Relaxed crystal structures

ZrPtSb (F-43m), relaxed in r2SCAN:
{"group": "F-43m", "cell": {"a": 6.422}, "sites": [["Zr", "4a", 0, 0, 0], ["Pt", "4c", 0.25, 0.25, 0.25], ["Sb", "4b", 0.5, 0.5, 0.5]]}

Zr2PtZn (Fm-3m), relaxed in r2SCAN:
{"group": "Fm-3m", "cell": {"a": 6.678}, "sites": [["Zr", "8c", 0.25, 0.25, 0.25], ["Pt", "4a", 0, 0, 0], ["Zn", "4b", 0.5, 0.5, 0.5]]}

Zr2RuPt (Fm-3m), relaxed in r2SCAN:
{"group": "Fm-3m", "cell": {"a": 6.605}, "sites": [["Zr", "8c", 0.25, 0.25, 0.25], ["Pt", "4a", 0, 0, 0], ["Ru", "4b", 0.5, 0.5, 0.5]]}

ZrPt (Pm-3m), relaxed in r2SCAN:
{"group": "Pm-3m", "cell": {"a": 3.342}, "sites": [["Zr", "1a", 0, 0, 0], ["Pt", "1b", 0.5, 0.5, 0.5]]}

ZrPtGa (F-43m), relaxed in r2SCAN:
{"group": "F-43m", "cell": {"a": 6.208}, "sites": [["Zr", "4a", 0, 0, 0], ["Pt", "4c", 0.25, 0.25, 0.25], ["Ga", "4b", 0.5, 0.5, 0.5]]}

MgZrPt (F-43m), relaxed in PBEsol:
{"group": "F-43m", "cell": {"a": 6.315}, "sites": [["Zr", "4a", 0, 0, 0], ["Pt", "4c", 0.25, 0.25, 0.25], ["Mg", "4b", 0.5, 0.5, 0.5]]}

CaZrPt (F-43m), relaxed in PBEsol:
{"group": "F-43m", "cell": {"a": 6.594}, "sites": [["Zr", "4a", 0, 0, 0], ["Pt", "4c", 0.25, 0.25, 0.25], ["Ca", "4b", 0.5, 0.5, 0.5]]}

CaZrPt (F-43m), relaxed in r2SCAN:
{"group": "F-43m", "cell": {"a": 6.652}, "sites": [["Zr", "4a", 0, 0, 0], ["Pt", "4c", 0.25, 0.25, 0.25], ["Ca", "4b", 0.5, 0.5, 0.5]]}

SrZrPt (F-43m), relaxed in r2SCAN:
{"group": "F-43m", "cell": {"a": 6.859}, "sites": [["Zr", "4a", 0, 0, 0], ["Pt", "4c", 0.25, 0.25, 0.25], ["Sr", "4b", 0.5, 0.5, 0.5]]}

Zr2PtGa2 (P4/mbm), relaxed in r2SCAN:
{"group": "P4/mbm", "cell": {"a": 6.513, "c": 4.202}, "sites": [["Zr", "4h", 0.1721, 0.6721, 0.5], ["Ga", "4g", 0.3649, 0.8649, 0], ["Pt", "2a", 0, 0, 0]]}
